Relaxed structures: amorphous SiO2/HfO2 with an oxide layer of 75% Be and 25% Na

Each slab has the added oxide between SiO2 below and HfO2 above. Learned potentials melted, quenched and relaxed it. DFT then relaxed only its middle, for up to 12 steps.

A slab (Be6Hf24Na2O103Si24), relaxed in r2SCAN:
159
Lattice="10.5 0 0 0 10.5 0 0 0 28" pbc="T T F"
O 6.974 1.133 5.276
O 1.548 0.157 5.5
O 4.211 0.313 5.457
O 9.504 0.503 5.466
O 8.792 3.213 5.466
Si 8.408 1.641 5.865
O 10.424 8.464 5.994
Si 5.689 0.572 6.127
O 9.564 5.928 6.114
Si 2.854 0.858 6.173
O 3.076 2.492 6.248
Si 0.152 10.073 6.16
Si 8.686 4.574 6.411
O 7.142 5.053 6.393
O 6.045 9.573 6.621
Si 9.586 7.378 6.891
O 4.683 4.481 7.01
O 8.088 7.968 6.991
O 5.433 1.809 7.163
Si 4.251 2.934 7.309
O 8.391 1.663 7.5
Si 5.97 5.375 7.457
O 5.741 6.997 7.536
Si 6.633 8.383 7.534
O 2.651 0.529 7.783
O 0.504 2.255 7.838
O 0.215 10.229 7.795
O 9.149 4.119 7.905
Si 9.465 2.589 8.302
Si 1.196 0.878 8.417
O 10.138 7.206 8.425
O 3.826 2.789 8.849
O 6.43 4.784 8.892
O 6.766 9.087 8.976
O 9.281 2.317 9.861
Si 10.107 6.547 9.889
O 0.331 5.065 9.952
O 1.048 1.01 10.07
Si 3.768 3.334 10.335
O 4.391 4.805 10.426
Si 5.983 5.131 10.378
O 8.658 6.467 10.508
Si 6.649 9.384 10.58
O 2.249 3.44 10.721
O 5.982 6.699 10.722
O 0.603 7.509 10.759
O 3.244 7.213 10.86
Si 10.327 1.78 10.966
O 6.955 0.363 11.114
O 5.12 9.005 11.123
Si 1.038 4.359 11.213
O 4.578 2.416 11.431
O 6.64 4.14 11.475
Si 4.727 7.447 11.489
O 7.75 8.661 11.647
Si 1.844 7.107 11.701
Be 8.164 7.106 11.79
O 0.168 3.139 11.877
O 9.651 0.776 11.979
Na 3.206 10.21 12.059
O 1.566 5.54 12.213
Si 5.655 3.211 12.384
O 1.978 8.199 12.84
Hf 8.06 10.435 12.784
O 4.779 7.048 13.008
O 8.287 6.428 13.143
O 6.616 2.101 13.156
O 4.841 4.202 13.426
Be 5.101 5.967 14.014
O 9.639 9.825 14.093
Be 1.746 8.743 14.18
O 6.787 9.672 14.292
O 7.636 4.112 14.391
O 2.546 2.226 14.48
Si 7.839 5.737 14.483
O 2.56 9.957 14.632
Si 7.018 2.648 14.678
Na 10.465 3.456 14.777
O 6.408 6.347 15.003
Be 2.887 0.895 15.085
Hf 3.418 3.858 15.065
O 8.231 1.713 15.193
O 4.113 5.8 15.256
O 0.801 8.111 15.29
O 5.546 2.608 15.412
Si 10.065 9.184 15.471
O 1.741 5.005 15.584
O 8.908 5.854 15.713
Si 7.132 9.36 15.79
Be 3.329 9.548 15.936
O 8.589 8.573 16.026
O 3.834 0.472 16.357
O 3.368 8.122 16.495
Hf 1.75 6.605 16.741
Hf 4.993 6.792 16.702
O 6.945 0.146 16.793
O 10.373 10.165 16.783
O 6.392 8.336 16.888
O 10.175 2.759 17.035
O 3.565 3.195 17.006
Hf 8.685 1.481 17.263
Hf 5.094 1.793 17.279
O 7.026 2.692 17.389
Hf 8.394 6.753 17.385
O 10.408 7.387 17.561
O 6.493 5.79 17.779
O 3.598 5.954 17.876
O 1.314 5.251 18.275
O 8.843 5.2 18.549
Hf 10.427 3.858 18.645
Hf 10.273 9.104 18.618
O 8.654 0.015 18.708
Hf 3.133 4.187 18.7
Hf 6.622 9.594 18.728
O 5.398 0.559 18.843
Hf 7.047 4.107 18.75
O 5.08 3.273 19.069
O 8.473 8.056 19.093
O 1.803 8.514 19.093
O 8.668 2.752 19.215
O 1.645 2.865 19.225
O 4.911 8.318 19.153
Be 3.369 8.783 19.312
O 3.354 4.079 20.816
O 6.865 4.077 20.819
O 10.362 4.079 20.819
O 3.358 9.327 20.811
O 6.866 9.327 20.813
O 10.361 9.328 20.812
O 6.862 1.549 21.008
O 3.356 1.55 21.011
O 10.359 1.551 21.014
O 3.36 6.799 21.011
O 6.858 6.797 21.008
O 10.357 6.798 21.012
Hf 1.608 2.666 21.302
Hf 5.109 2.664 21.295
Hf 8.611 2.668 21.3
Hf 1.608 7.913 21.293
Hf 5.11 7.914 21.296
Hf 8.609 7.915 21.294
Hf 3.358 0.075 22.398
Hf 6.861 0.078 22.398
Hf 10.358 0.075 22.399
Hf 3.357 5.327 22.403
Hf 6.859 5.33 22.402
Hf 10.358 5.328 22.405
O 1.608 1.221 22.829
O 5.109 1.223 22.821
O 8.608 1.225 22.828
O 1.61 4.031 22.779
O 5.106 4.032 22.767
O 8.614 4.033 22.777
O 1.607 6.475 22.826
O 5.11 6.475 22.829
O 8.605 6.476 22.826
O 1.611 9.278 22.768
O 5.11 9.282 22.767
O 8.612 9.281 22.769

A slab (Be6Hf24Na2O103Si24), relaxed in r2SCAN:
159
Lattice="10.5 0 0 0 10.5 0 0 0 28" pbc="T T F"
O 3.003 5.303 5.338
O 2.218 7.992 5.371
O 0.328 6.162 5.571
O 0.389 10.054 5.608
O 3.007 0.001 5.9
O 3.948 2.685 5.891
Si 1.937 6.441 5.876
O 8.006 0.011 6.029
O 5.602 4.932 6.118
O 9.13 8.247 6.097
Si 1.809 9.397 6.133
Si 4.059 4.326 6.184
O 8.254 5.712 6.335
Si 9.542 6.713 6.449
Si 9.46 9.825 6.392
Si 3.913 1.186 6.61
O 5.473 0.71 6.766
Si 6.841 5.403 7.115
Si 6.946 0.243 7.272
O 2.064 6.485 7.501
O 3.537 4.511 7.664
O 1.465 8.93 7.696
O 6.519 6.773 7.938
O 9.767 10.467 7.882
O 10.076 6.903 7.975
O 3.166 1.264 8.056
O 6.835 9.361 8.142
O 7.665 1.368 8.223
O 7.048 4.171 8.17
Si 1.074 7.456 8.336
Si 9.141 1.09 8.898
Si 6.793 7.977 8.997
O 10.055 2.446 9.134
Si 3.317 4.477 9.266
Si 2.971 0.697 9.542
O 3.752 9.778 9.537
O 1.777 3.89 9.566
O 4.787 3.873 9.714
Si 6.416 3.941 9.678
O 8.157 7.399 9.882
O 1.276 7.501 9.918
O 1.436 0.563 9.978
Si 0.223 3.576 10.056
O 9.723 4.896 10.195
O 3.25 5.829 10.152
O 5.749 8.265 10.201
O 9.389 0.455 10.385
O 6.967 5.255 10.437
O 7.057 2.678 10.484
O 3.689 1.649 10.636
Si 8.427 5.919 10.654
Si 4.479 9.074 10.801
Si 2.394 6.938 10.963
Si 0.315 0.949 11.104
O 0.403 2.609 11.391
O 3.454 8.03 11.439
O 4.772 10.198 11.941
Si 4.27 1.263 12.108
Si 7.067 2.466 12.128
Na 9.184 8.851 12.182
O 8.64 6.103 12.255
O 1.596 6.452 12.274
O 0.527 0.098 12.424
O 8.032 1.228 12.544
O 5.531 2.155 12.511
O 7.411 3.875 12.799
Na 1.419 4.183 12.95
O 3.132 1.65 13.184
Si 8.498 4.908 13.446
O 9.855 4.123 13.686
Si 1.335 7.152 13.797
Be 0.583 0.537 13.872
O 10.393 7.865 13.883
Si 8.499 0.909 14.119
O 2.502 8.194 14.114
O 10 1.559 14.329
O 8.763 9.825 14.347
O 1.437 5.838 14.72
Be 10.213 3.08 14.82
O 7.962 5.469 14.856
O 1.637 0.158 15.006
O 7.471 1.749 14.958
Be 9.749 8.764 14.959
Hf 2.908 1.953 15.149
O 1.333 3.197 15.077
Be 2.435 9.236 15.145
O 4.789 1.231 15.489
Be 6.259 1.872 15.814
O 9.739 3.563 16.373
Hf 1.261 4.848 16.409
O 10.355 8.757 16.43
O 3.299 3.611 16.535
O 6.152 3.425 16.632
O 2.923 9.139 16.642
Hf 8.271 5.062 16.791
O 10.04 6.067 16.901
O 2.973 6.106 16.966
O 6.431 6.174 16.997
O 2.736 1.126 17.06
Hf 4.587 0.054 17.196
O 6.574 0.779 17.172
O 9.675 0.774 17.175
Hf 0.982 10.347 17.21
Hf 4.735 5.002 17.272
Be 8.143 0.12 17.748
O 8.064 9.02 18.039
O 4.969 8.845 18.111
O 1.149 3.693 18.209
Hf 10.031 7.639 18.23
Hf 9.858 2.486 18.283
Hf 2.899 7.64 18.298
Hf 6.48 2.477 18.436
O 8.146 3.696 18.397
Hf 6.588 7.662 18.408
Hf 2.844 2.639 18.46
O 1.193 8.974 18.602
O 4.597 1.195 18.832
O 4.662 3.731 18.779
O 1.218 6.523 18.844
O 8.295 6.483 18.788
O 1.12 1.249 18.872
O 4.657 6.445 18.858
O 8.15 1.215 18.957
O 2.929 2.388 20.517
O 6.426 2.388 20.514
O 9.927 2.39 20.514
O 2.929 7.635 20.501
O 6.433 7.639 20.5
O 9.936 7.636 20.498
O 2.933 5.106 20.7
O 6.431 5.109 20.693
O 9.931 5.108 20.698
O 2.931 10.36 20.705
O 6.429 10.362 20.709
O 9.932 10.362 20.702
Hf 1.181 0.977 20.996
Hf 4.68 0.977 21.001
Hf 8.181 0.977 20.998
Hf 1.182 6.223 20.981
Hf 4.681 6.225 20.979
Hf 8.181 6.226 20.979
Hf 2.931 3.641 22.099
Hf 6.43 3.644 22.094
Hf 9.929 3.642 22.096
Hf 2.93 8.884 22.089
Hf 6.431 8.886 22.09
Hf 9.933 8.885 22.086
O 1.176 2.343 22.471
O 4.682 2.346 22.474
O 8.178 2.348 22.47
O 1.181 4.786 22.514
O 4.682 4.79 22.515
O 8.178 4.792 22.513
O 1.181 7.587 22.457
O 4.684 7.592 22.452
O 8.184 7.593 22.452
O 1.181 10.029 22.518
O 4.677 10.033 22.523
O 8.184 10.034 22.519

A slab (Be6Hf24Na2O103Si24), relaxed in r2SCAN:
159
Lattice="10.5 0 0 0 10.5 0 0 0 28" pbc="T T F"
O 7.656 1.917 5.548
O 2.867 2.865 5.513
O 5.545 3.432 5.479
O 0.218 3.483 5.474
O 0.972 0.906 5.611
O 0.403 8.743 5.668
O 8.999 10.304 5.667
O 10.279 6.094 5.785
O 8.203 4.44 5.884
Si 1.363 2.436 6.001
Si 7.058 3.302 6.096
Si 9.795 4.607 6.235
O 2.228 7.192 6.197
Si 0.024 10.211 6.189
Si 7.805 0.562 6.413
Si 4.264 2.882 6.359
Si 0.621 7.326 6.408
O 6.435 10.212 6.408
O 4.045 9.175 6.658
O 4.459 1.349 6.887
Si 3.308 7.849 7.206
Si 5.028 10.358 7.191
O 4.31 6.599 7.496
O 1.403 2.57 7.623
O 4.238 3.925 7.616
O 6.815 3.069 7.667
O 10.083 4.404 7.846
O 0.079 10.281 7.827
O 8.265 0.832 7.958
O 2.075 5.135 8.028
O 0.199 7.421 7.992
Si 3.682 5.298 8.25
Si 1.043 3.939 8.423
O 2.537 8.238 8.595
O 5.268 10.115 8.77
Si 9.358 0.05 8.879
O 6.028 5.218 8.883
Si 6.406 3.626 9.113
Na 1.995 0.286 9.272
Si 1.124 7.712 9.276
O 8.822 9.242 9.498
O 5.307 2.588 9.718
O 3.695 5.635 9.878
O 10.012 1.108 9.988
O 1.154 3.584 9.958
O 7.928 6.885 10.098
Si 6.966 5.673 10.208
O 7.5 4.074 10.278
O 1.005 6.444 10.3
O 0.843 8.973 10.274
Si 5.271 9.546 10.321
O 4.389 8.163 10.526
Be 7.983 8.431 10.511
O 4.335 0.308 10.921
O 6.691 9.292 10.937
Si 4.389 6.606 11.015
Si 4.685 1.899 11.051
O 3.236 2.634 11.339
Si 1.77 3.311 11.41
O 5.844 5.991 11.371
Si 10.023 1.314 11.612
Si 0.126 8.89 11.755
Si 0.797 6.164 11.896
O 9.159 8.266 11.904
O 8.589 1.854 12.106
O 0.682 2.356 12.097
O 5.82 2.038 12.162
O 1.791 4.785 12.177
O 0.109 10.42 12.235
O 3.544 6.539 12.417
O 9.885 5.83 12.505
O 1.142 7.748 12.54
Be 9.015 7.043 12.889
Si 7.216 1.997 12.972
Be 3.051 5.179 13.253
O 4.059 4.155 13.776
O 7.2 0.632 13.856
O 7.105 3.239 13.987
Hf 3.078 7.816 14.101
O 4.968 8.249 14.154
O 8.419 7.325 14.286
O 2.205 5.899 14.462
O 2.153 9.495 14.555
O 9.643 10.396 14.722
Hf 5.507 3.926 14.977
Si 8.126 0.271 15.109
Hf 6.609 7.818 15.139
O 6.401 5.733 15.235
Be 9.152 6.972 15.697
Hf 0.676 9.81 15.763
O 7.407 9.579 15.908
O 8.27 1.583 16.143
O 3.22 7.413 16.149
O 9.289 5.308 16.212
O 5.469 2.108 16.285
Be 7.646 5.344 16.263
O 10.237 8.072 16.256
Hf 2.431 5.447 16.379
O 4.22 4.665 16.585
O 7.851 7.072 16.693
Be 6.999 2.418 16.779
O 1.276 3.93 17.038
O 0.314 0.778 17.093
O 6.939 4.065 17.051
O 5.628 8.257 17.235
O 1.797 9.066 17.694
Hf 10.196 4.765 17.887
O 1.194 6.301 17.867
Hf 3.731 8.188 17.886
Hf 9.099 1.107 17.978
Hf 5.145 1.269 18.118
O 7.043 1.557 18.218
Hf 0.227 8.006 18.235
Na 1.716 2.043 18.322
Hf 5.366 4.786 18.262
Hf 7.286 7.871 18.362
O 4.261 2.936 18.731
O 9.479 2.955 18.659
O 3.938 6.34 18.694
O 9.041 9.596 18.663
O 4.138 10.082 18.651
O 9.276 6.567 18.767
O 6.622 6.191 18.858
O 0.117 1.146 20.361
O 5.366 1.145 20.359
O 0.119 4.646 20.362
O 5.369 4.647 20.361
O 0.118 8.145 20.36
O 5.368 8.145 20.361
O 2.839 1.143 20.555
O 8.09 1.143 20.554
O 2.839 4.642 20.556
O 8.09 4.642 20.556
O 2.84 8.141 20.556
O 8.089 8.142 20.556
Hf 3.953 2.892 20.844
Hf 9.205 2.892 20.844
Hf 3.954 6.392 20.845
Hf 9.204 6.393 20.844
Hf 3.953 9.893 20.843
Hf 9.203 9.893 20.843
Hf 1.368 1.141 21.944
Hf 6.617 1.141 21.944
Hf 1.368 4.641 21.947
Hf 6.618 4.641 21.946
Hf 1.368 8.139 21.946
Hf 6.618 8.14 21.944
O 0.071 2.895 22.318
O 5.322 2.895 22.316
O 0.071 6.396 22.32
O 5.321 6.395 22.32
O 0.072 9.895 22.317
O 5.321 9.896 22.317
O 2.514 2.891 22.37
O 7.764 2.891 22.369
O 2.513 6.389 22.369
O 7.762 6.39 22.368
O 2.513 9.891 22.366
O 7.763 9.891 22.367

A slab (Be6Hf24Na2O103Si24), relaxed in r2SCAN:
159
Lattice="10.5 0 0 0 10.5 0 0 0 28" pbc="T T F"
O 1.528 5.65 5.39
O 10.086 7.745 5.49
O 4.692 8.739 5.531
O 2.846 0.21 5.639
O 2.357 2.89 5.592
O 7.409 8.107 5.578
O 0.362 1.265 5.666
O 3.949 4.829 6.015
O 2.122 8.178 6.01
Si 2.369 4.428 6.145
Si 0.961 7.053 6.072
O 8.904 10.155 6.059
Si 1.901 1.433 6.154
Si 8.849 8.543 6.211
Si 3.306 9.261 6.238
O 8.444 2.309 6.291
O 6.804 4.389 6.304
Si 5.981 8.136 6.342
Si 9.491 1.085 6.511
Si 5.364 5.053 6.785
O 5.612 6.641 6.825
Si 8.04 3.655 7.114
O 9.398 4.539 7.366
O 1.598 4.3 7.601
O 0.579 6.617 7.589
O 6.166 9.104 7.649
O 1.927 1.31 7.787
O 8.875 8.168 7.785
O 3.611 9.394 7.837
O 9.86 1.13 8.098
Si 0.256 5.11 8.104
O 5.057 4.369 8.216
O 7.438 3.297 8.592
Si 4.966 9.235 8.728
Si 0.757 1.27 8.903
Si 9.439 7.446 9.207
Si 6.217 4.087 9.3
O 4.755 7.659 9.309
O 9.966 5.827 9.412
O 0.538 2.678 9.73
O 6.523 5.576 9.827
O 0.124 8.428 9.753
O 4.293 10.412 9.825
O 1.479 0.268 9.932
O 6.506 9.521 10.175
Si 5.286 6.556 10.347
O 8.301 7.599 10.354
O 5.494 3.199 10.468
Si 2.89 10.198 10.573
O 2.865 3.078 10.815
O 4.133 5.478 10.822
O 2.524 8.625 10.79
Na 5.967 0.968 11.048
Si 1.266 3.031 11.149
Si 7.136 8.426 11.15
Si 0.948 8.464 11.133
Si 4.181 3.9 11.212
O 0.853 4.489 11.643
O 5.951 7.33 11.597
O 0.663 7.131 11.972
O 2.906 0.347 12.076
O 0.852 1.914 12.231
O 0.544 9.674 12.204
Si 0.602 5.68 12.698
O 7.612 8.83 12.664
Si 1.415 0.482 12.793
O 4.442 3.7 12.787
O 9.51 5.626 13.075
O 6.838 4.733 13.269
Na 9.652 8.255 13.504
Si 5.314 4.557 13.845
Be 6.876 8.088 13.812
O 1.676 5.718 13.877
Si 8.224 5.267 13.99
O 4.491 5.943 14.174
O 1.34 0.453 14.36
Be 2.906 6.407 14.422
O 7.679 6.772 14.481
O 5.803 8.56 14.831
O 8.734 4.227 15.101
O 5.453 3.604 15.17
Be 4.755 7.33 15.188
O 3.137 7.679 15.31
Be 1.475 1.039 15.798
Be 5.094 2.221 15.969
Be 7.18 6.831 15.991
O 5.406 0.775 16.191
O 5.598 6.687 16.432
O 2.828 0.465 16.472
O 1.117 2.433 16.535
O 0.412 7.901 16.713
O 7.823 8.091 16.712
Hf 2.248 8.979 16.722
Hf 6.085 9.475 16.707
O 0.467 10.447 16.793
O 7.881 0.083 16.906
O 7.635 5.569 16.916
O 0.527 5.022 16.971
Hf 9.187 4.125 17.08
Hf 5.693 4.572 17.108
O 4.316 2.824 17.221
O 3.783 5.339 17.216
Hf 2.328 3.9 17.45
O 4.212 9.023 17.427
Hf 9.435 9.231 17.352
O 7.102 3.091 17.546
Hf 3.899 0.933 18.163
O 9.493 2.484 18.226
O 2.363 7.63 18.316
Hf 0.699 1.301 18.376
Hf 7.684 1.385 18.423
Hf 0.596 6.536 18.381
Hf 4.332 7.064 18.405
Hf 7.659 6.839 18.571
O 6.099 8.092 18.68
O 5.854 0.381 18.78
O 2.378 2.405 18.772
O 9.413 7.844 18.814
O 9.399 0.053 18.935
O 9.262 5.279 18.854
O 5.855 5.456 18.915
O 2.246 10.364 18.89
O 2.024 5.123 18.997
O 0.574 1.219 20.553
O 4.074 1.218 20.555
O 7.577 1.221 20.555
O 0.577 6.467 20.553
O 4.075 6.468 20.55
O 7.575 6.47 20.552
O 0.579 3.942 20.749
O 4.077 3.941 20.75
O 7.577 3.943 20.748
O 7.577 9.193 20.749
O 0.581 9.193 20.751
O 4.077 9.191 20.751
Hf 2.328 5.056 21.037
Hf 5.827 5.057 21.036
Hf 9.328 5.057 21.035
Hf 2.33 10.307 21.04
Hf 5.827 10.307 21.04
Hf 9.329 10.306 21.038
Hf 0.578 2.47 22.138
Hf 4.078 2.471 22.14
Hf 7.578 2.471 22.138
Hf 0.579 7.72 22.137
Hf 4.077 7.719 22.137
Hf 7.576 7.721 22.137
O 2.325 1.179 22.51
O 5.827 1.178 22.51
O 9.328 1.174 22.51
O 2.329 6.428 22.507
O 5.826 6.427 22.507
O 9.326 6.425 22.507
O 2.328 3.619 22.567
O 5.828 3.619 22.564
O 9.328 3.616 22.561
O 2.328 8.868 22.569
O 5.827 8.868 22.565
O 9.328 8.865 22.561

A slab (Be6Hf24Na2O103Si24), relaxed in r2SCAN:
159
Lattice="10.5 0 0 0 10.5 0 0 0 28" pbc="T T F"
O 2.196 9.582 5.298
O 3.457 1.497 5.438
O 4.907 9.695 5.457
O 2.229 6.995 5.583
O 3.56 4.339 5.681
O 10.252 8.343 5.814
Si 3.481 10.419 5.869
Si 1.383 8.343 6.017
O 7.583 8.795 6.069
Si 2.72 5.62 6.347
Si 3.714 2.834 6.368
Si 6.082 9.27 6.533
O 10.402 2.577 6.578
O 9.355 0.16 6.654
O 1.267 4.969 6.668
Si 9.071 9.065 6.725
O 5.261 2.635 6.888
O 6.335 0.138 7.349
Si 0.986 3.529 7.342
Si 9.438 1.567 7.434
O 5.471 8.047 7.397
O 2.467 2.821 7.464
O 3.37 10.364 7.509
O 7.912 2.169 7.587
O 3.667 6.087 7.594
O 1.453 8.596 7.623
Si 6.341 1.71 7.704
O 9.073 8.654 8.313
Si 4.519 7.212 8.406
Si 2.511 9.425 8.527
O 0.241 3.894 8.716
O 10.253 1.353 8.828
O 9.43 6.233 9.054
O 3.45 8.221 9.117
O 5.995 1.73 9.309
Si 8.766 7.629 9.478
O 7.188 7.37 9.586
O 1.708 10.202 9.636
O 4.935 6.378 9.704
Si 10.236 5.01 9.779
Si 0.624 0.822 10.105
O 6.901 4.789 10.244
O 7.812 0.038 10.307
Si 6.353 6.289 10.45
O 0.886 5.801 10.607
Si 6.727 1.19 10.658
O 9.345 4.153 10.824
O 9.222 8.314 10.869
O 1.598 1.815 10.964
O 10.169 0.21 11.238
O 7.397 2.462 11.429
Si 7.818 4.032 11.359
Si 8.827 9.823 11.385
Na 4.077 7.861 11.606
O 5.745 0.408 11.692
O 6.163 6.777 11.96
Si 1.007 6.189 12.179
O 1.828 7.618 12.313
Si 2.236 1.346 12.403
O 3.808 1.679 12.561
O 2.072 10.251 12.666
O 7.599 4.79 12.751
O 1.891 4.955 12.777
O 8.239 9.828 12.864
Be 7.151 6.259 13.032
O 10.149 6.268 13.027
Si 5.051 0.786 13.103
Si 1.617 8.864 13.424
O 1.578 2.305 13.524
O 0.1 8.964 13.868
Si 1.804 3.852 13.954
O 4.624 10.034 14.058
O 5.977 1.548 14.2
O 7.463 7.288 14.211
Na 7.144 3.425 14.476
O 3.239 4.141 14.703
O 2.566 8.513 14.661
Hf 8.844 9.283 14.698
O 0.428 4.034 14.832
Hf 9.924 6.024 15.003
O 4.807 7.422 14.993
Be 3.979 8.908 15.002
O 8.302 5.075 15.346
Si 6.389 7.699 15.379
O 9.017 0.475 15.59
O 1.417 6.289 15.585
O 6.79 9.299 15.565
Hf 3.239 6.056 15.798
Hf 5.541 0.503 15.899
Be 0.02 3.011 15.911
Be 4.05 3.382 15.893
O 3.894 1.785 16.199
O 5.535 3.809 16.178
O 9.625 7.77 16.161
O 9.148 3.05 16.634
O 4.243 9.527 16.645
Be 8.533 4.589 16.755
O 6.601 7.023 16.801
O 0.922 2.442 17.028
O 3.157 4.259 17.095
O 9.924 5.337 17.242
O 6.765 1.367 17.302
Hf 8.85 1.148 17.463
O 3.289 6.862 17.63
Hf 2.761 1.896 17.862
Hf 6.101 3.408 17.957
O 7.595 4.768 18.03
Hf 10.317 7.186 18.022
O 10.005 10.242 18.165
O 2.264 0.087 18.447
Hf 3.476 8.755 18.361
Hf 10.464 3.807 18.528
Hf 6.704 6.524 18.648
O 5.173 5.166 18.812
Be 0.826 9.861 18.783
O 4.546 2.508 18.901
Hf 3.1 5.048 18.908
O 1.157 5.643 18.877
O 1.396 8.319 18.857
O 8.619 7.344 19.017
O 8.928 2.53 19.073
O 5.16 7.962 19.114
O 1.787 3.121 19.185
O 3.349 4.021 20.74
O 6.851 4.023 20.739
O 10.35 4.022 20.738
O 3.346 9.27 20.72
O 6.848 9.27 20.722
O 10.35 9.271 20.721
O 3.354 1.497 20.929
O 6.853 1.499 20.93
O 10.351 1.499 20.929
O 3.351 6.745 20.923
O 6.851 6.744 20.922
O 10.35 6.744 20.921
Hf 1.603 2.613 21.225
Hf 5.102 2.613 21.226
Hf 8.601 2.615 21.225
Hf 1.601 7.862 21.205
Hf 5.101 7.861 21.205
Hf 8.601 7.86 21.205
Hf 3.352 0.023 22.308
Hf 6.853 0.024 22.309
Hf 10.352 0.024 22.308
Hf 3.35 5.282 22.319
Hf 6.85 5.281 22.319
Hf 10.351 5.28 22.318
O 1.602 1.174 22.745
O 5.104 1.174 22.747
O 8.602 1.173 22.747
O 1.599 3.989 22.694
O 5.101 3.989 22.693
O 8.599 3.989 22.694
O 1.6 6.43 22.738
O 5.101 6.431 22.74
O 8.6 6.43 22.74
O 1.602 9.236 22.673
O 5.099 9.236 22.672
O 8.604 9.234 22.673

A slab (Be6Hf24Na2O103Si24), relaxed in r2SCAN:
159
Lattice="10.5 0 0 0 10.5 0 0 0 28" pbc="T T F"
O 2.8 1.732 5.397
O 3.78 4.45 5.491
O 2.109 9.531 5.63
O 5.702 6.305 5.745
O 2.849 6.98 5.822
Si 4.111 5.93 6.141
Si 3.501 2.99 6.18
O 8.087 7.658 6.216
Si 2.239 0.499 6.328
O 0.204 7.961 6.528
Si 1.842 8.138 6.471
O 8.111 5.045 6.618
Si 7.133 6.383 6.618
O 4.866 2.257 6.67
O 9.102 10.183 6.733
O 0.777 1.049 6.755
O 8.94 2.442 7.043
Si 9.228 8.556 6.985
Si 9.775 1.052 7.342
O 2.535 3.349 7.444
O 3.264 0.193 7.609
Si 8.142 3.76 7.643
O 4.159 5.885 7.765
O 6.579 3.515 7.921
O 2.259 8.384 8.04
Si 5.511 2.351 8.144
O 6.653 6.576 8.16
O 4.837 8.443 8.174
Si 3.508 9.333 8.503
Si 5.133 6.892 8.608
O 8.918 8.432 8.576
O 6.283 1.079 8.79
O 9.939 0.973 8.962
Si 2.794 3.078 9.013
O 4.367 2.756 9.213
O 8.663 4.085 9.154
O 1.778 1.959 9.542
O 2.634 4.368 10.037
O 3.416 9.801 10.047
Si 8.692 8.088 10.146
Si 0.373 1.485 10.175
O 4.901 6.82 10.175
Si 6.594 1.187 10.408
O 7.094 8.383 10.393
O 7.175 2.663 10.686
Si 8.606 3.46 10.658
O 9.992 8.902 10.718
O 9.997 2.638 10.868
O 8.913 6.741 11.013
O 7.697 0.257 11.144
O 5.205 0.919 11.189
Si 5.844 7.709 11.176
O 0.758 0.426 11.341
Na 0.752 6.772 11.395
Si 4.178 10.184 11.453
Si 3.211 4.349 11.578
O 4.781 4.405 11.847
O 4.938 8.83 11.85
O 8.578 4.373 11.946
Si 0.062 9.626 12.045
O 2.607 3.013 12.274
O 6.298 6.651 12.265
O 2.439 5.622 12.373
O 3.288 0.117 12.706
Si 7.934 0.19 12.77
Be 5.475 5.346 12.862
Hf 8.258 6.065 12.871
O 1.013 8.715 12.946
O 9.28 9.848 13.001
O 8.356 1.734 13.215
Na 6.331 2.813 13.449
Hf 2.413 1.635 13.578
O 6.759 10.111 13.619
O 0.507 1.41 13.777
O 6.771 5.005 13.869
Si 2.752 5.799 13.981
O 9.94 6.239 14.027
O 4.353 5.625 14.097
Si 9.602 2.04 14.207
Be 1.115 8.31 14.432
O 2.538 7.415 14.464
O 7.678 7.458 14.51
O 9.781 3.57 14.713
O 5.258 8.243 14.782
Be 6.603 9.172 14.825
O 1.751 4.862 14.856
Be 0.047 5.018 14.902
O 3.084 2.426 15.25
Hf 6.044 6.245 15.357
Si 3.782 8.108 15.405
O 6.13 1.786 15.557
O 9.269 1.392 15.685
O 0.309 8.487 15.782
Hf 9.161 7.263 15.921
Be 2.157 3.627 16.046
O 3.178 9.449 15.996
Be 9.858 2.824 16.269
O 7.153 9.711 16.284
O 5.932 4.487 16.354
O 10.109 5.591 16.412
O 4.116 6.855 16.409
Hf 4.722 2.624 16.663
O 0.79 3.188 16.816
Hf 7.582 1.315 16.901
O 7.202 6.861 16.945
O 3.296 4.202 17.02
O 8.742 3.176 17.368
O 4.225 1.049 17.786
O 9.199 8.113 17.843
O 6.329 2.561 18.031
Hf 3.388 5.908 18.026
Hf 3.518 9.76 17.986
Hf 6.97 4.472 18.089
Hf 10.378 4.459 18.109
O 2.214 7.878 18.102
Hf 7.209 8.798 18.086
Hf 0.55 8.879 18.066
O 5.232 8.822 18.255
O 8.221 0.139 18.47
O 1.583 10.495 18.518
O 1.531 5.434 18.654
O 8.673 5.406 18.696
O 5.237 5.513 18.684
O 3.417 4.17 20.248
O 3.417 9.418 20.249
O 6.917 9.419 20.249
O 10.416 9.421 20.248
O 6.917 4.169 20.25
O 10.416 4.171 20.252
O 3.417 1.446 20.444
O 6.918 1.447 20.446
O 10.417 1.447 20.445
O 3.417 6.697 20.446
O 6.918 6.696 20.446
O 10.418 6.698 20.442
Hf 1.666 0.334 20.731
Hf 5.167 0.334 20.733
Hf 8.666 0.335 20.733
Hf 1.667 5.584 20.734
Hf 5.167 5.584 20.734
Hf 8.668 5.584 20.733
Hf 3.417 2.92 21.832
Hf 6.917 2.921 21.834
Hf 10.418 2.92 21.834
Hf 3.418 8.17 21.833
Hf 6.919 8.169 21.833
Hf 10.418 8.169 21.832
O 1.67 4.214 22.206
O 5.163 4.215 22.207
O 8.664 4.216 22.208
O 1.665 9.464 22.204
O 5.167 9.464 22.206
O 8.666 9.464 22.206
O 1.666 1.773 22.256
O 5.167 1.774 22.258
O 8.668 1.775 22.258
O 1.666 7.024 22.258
O 5.168 7.024 22.258
O 8.67 7.023 22.258
